Relaxed point defects in CuBe2InTe4 (I-42m)

Each is one defect in a periodic cell, named by the atoms that it adds and removes. Nearby atoms may have rearranged, and its site needn't be the most stable one. Unless it was free, the lattice is the bulk crystal's, which may come from another functional.

One interstitial H atom (Be12Cu6HIn6Te24, charge +1), loosely relaxed in r2SCAN:
49
Lattice="2.9634 -8.8902 -6.0072 2.9634 8.8902 -6.0072 8.8902 -2.9634 6.0072" pbc="T T T"
Be 5.932 -2.978 -9.034
Te 7.362 1.428 -7.864
Te 7.509 -4.341 -7.68
Te 4.366 -1.55 -7.701
Te 10.264 -1.592 -7.696
Te 4.325 4.34 -7.704
In 5.929 -5.933 -6.04
Cu 8.903 -2.975 -6.021
In 5.865 -0.064 -5.899
Te 7.5 -7.506 -4.372
Te 10.283 -4.361 -4.372
Te 4.355 -4.338 -4.389
Te 13.401 -1.585 -4.412
Te 10.287 1.543 -4.365
Te 7.467 4.376 -4.36
Te 4.333 7.459 -4.422
Te 7.532 -1.603 -4.35
Te 4.327 1.603 -4.347
Be 5.955 -8.99 -3.13
Be 2.885 -5.871 -3.121
Be 8.907 -5.941 -3.03
Be 11.837 -2.952 -3.029
Be 5.9 -2.947 -3.022
Be 2.947 0.007 -3.006
Be 8.875 0 -2.996
Be 5.92 2.962 -3.001
Te 10.486 -7.287 -1.682
Te 7.356 -4.49 -1.689
Te 4.549 -1.362 -1.682
Te 10.471 -1.375 -1.672
Te 1.372 1.39 -1.679
Te 7.304 1.387 -1.676
Te 10.465 4.544 -1.692
H 5.776 -6.431 -1.313
In 8.892 -8.879 -0.07
In 2.964 -2.97 -0.079
Cu 11.864 -5.892 -0.031
In 8.923 -2.923 0.033
Cu 5.931 0.009 -0.01
Cu 11.848 0.015 -0.011
In 8.899 2.961 -0.031
Cu 6.067 -5.754 0.111
Te 10.477 -4.544 1.645
Te 7.303 -1.373 1.648
Te 10.461 1.389 1.641
Be 8.884 -5.918 2.98
Be 5.933 -2.957 2.988
Be 8.889 0.008 2.986
Cu 8.883 -2.963 5.971

One interstitial H atom (Be12Cu6HIn6Te24, charge -1), loosely relaxed in r2SCAN:
49
Lattice="2.9634 -8.8902 -6.0072 2.9634 8.8902 -6.0072 8.8902 -2.9634 6.0072" pbc="T T T"
Be 5.927 -2.982 -9.065
Be 8.847 -0.077 -9.064
Te 7.472 -4.386 -7.694
Te 4.316 -1.621 -7.73
Te 10.243 -1.622 -7.711
Te 7.556 1.499 -7.67
Te 4.206 4.333 -7.703
In 5.89 -0.02 -6.07
In 5.884 -5.949 -6.013
Cu 8.865 -2.999 -6.044
In 11.866 -0.148 -5.989
Cu 8.919 2.892 -6.005
Te 7.458 -7.533 -4.36
Te 10.204 -4.425 -4.377
Te 4.396 -4.237 -4.412
Te 7.526 -1.548 -4.402
Te 10.304 1.526 -4.388
Te 4.327 1.565 -4.393
Te 4.384 7.41 -4.435
Te 13.395 -1.684 -4.349
Te 7.515 4.282 -4.341
Be 11.814 -3.022 -3.109
Be 5.946 -2.89 -3.056
Be 8.833 -5.967 -2.999
Be 2.928 0.021 -3.02
Be 8.899 -0.001 -3.034
Be 5.917 2.937 -3.021
Be 11.811 2.947 -3.049
Be 8.852 5.883 -3.016
Be 3.544 -5.232 -2.344
Te 10.408 -7.358 -1.653
Te 7.266 -4.544 -1.686
Te 10.439 -1.438 -1.703
Te 4.53 -1.324 -1.701
Te 1.325 1.369 -1.663
Te 7.3 1.354 -1.683
Te 10.445 4.513 -1.7
H 4.217 -4.447 -1.434
In 3.044 -3.115 -0.153
Cu 11.795 -5.915 -0.052
In 8.854 -2.981 -0.034
Cu 5.912 0.011 0.002
Cu 11.772 -0.042 -0.016
In 8.867 2.951 -0.03
Cu 11.804 5.858 0.002
Te 10.435 -4.537 1.636
Te 7.276 -1.417 1.64
Te 10.419 1.36 1.638
Be 8.839 -0.012 2.995

One interstitial H atom (Be12Cu6HIn6Te24, atomic moments summing to 0.6 μB), relaxed in r2SCAN:
49
Lattice="2.9634 -8.8902 -6.0072 2.9634 8.8902 -6.0072 8.8902 -2.9634 6.0072" pbc="T T T"
Be 5.908 -2.992 -9.029
Be 8.875 -0.044 -9.043
Be 5.889 2.951 -9.041
Te 7.503 -4.353 -7.682
Te 4.265 -1.653 -7.726
Te 10.251 -1.617 -7.703
Te 7.39 1.459 -7.689
Te 4.333 4.345 -7.696
In 11.828 -0.035 -6.05
In 5.928 -5.93 -6.008
Cu 8.873 -2.966 -6.014
In 5.806 -0.11 -5.992
Cu 2.982 2.974 -6.005
Te 10.269 -4.366 -4.38
Te 7.497 -1.586 -4.351
Te 13.418 -1.594 -4.391
Te 10.263 1.582 -4.413
Te 7.502 4.328 -4.406
Te 4.341 7.468 -4.376
Te 7.493 -7.504 -4.338
Te 4.358 -4.36 -4.332
Te 4.328 1.567 -4.339
Be 8.909 -5.934 -3.009
Be 5.937 -2.951 -2.998
Be 11.839 -2.966 -3.039
Be 2.964 0.001 -2.973
Be 8.884 0.014 -3.033
Be 5.921 2.953 -3.027
H 5.928 -5.938 -1.756
Te 4.567 -1.373 -1.655
Te 10.531 -1.313 -1.728
Te 1.375 1.387 -1.653
Te 7.302 1.379 -1.681
Te 10.469 4.539 -1.684
Te 10.459 -7.316 -1.646
Te 7.409 -4.463 -1.647
Cu 5.911 -5.939 -0.108
Cu 11.835 -5.948 0.024
In 2.961 -2.969 -0.045
In 9.004 -2.86 0.022
Cu 0.006 -0.015 -0.013
Cu 5.931 0.014 0.01
In 8.893 2.953 -0.024
Te 10.452 1.367 1.639
Te 10.489 -4.537 1.683
Te 7.315 -1.373 1.666
Be 8.882 -5.924 2.973
Be 5.927 -2.98 2.972
Be 8.876 0.002 3.017
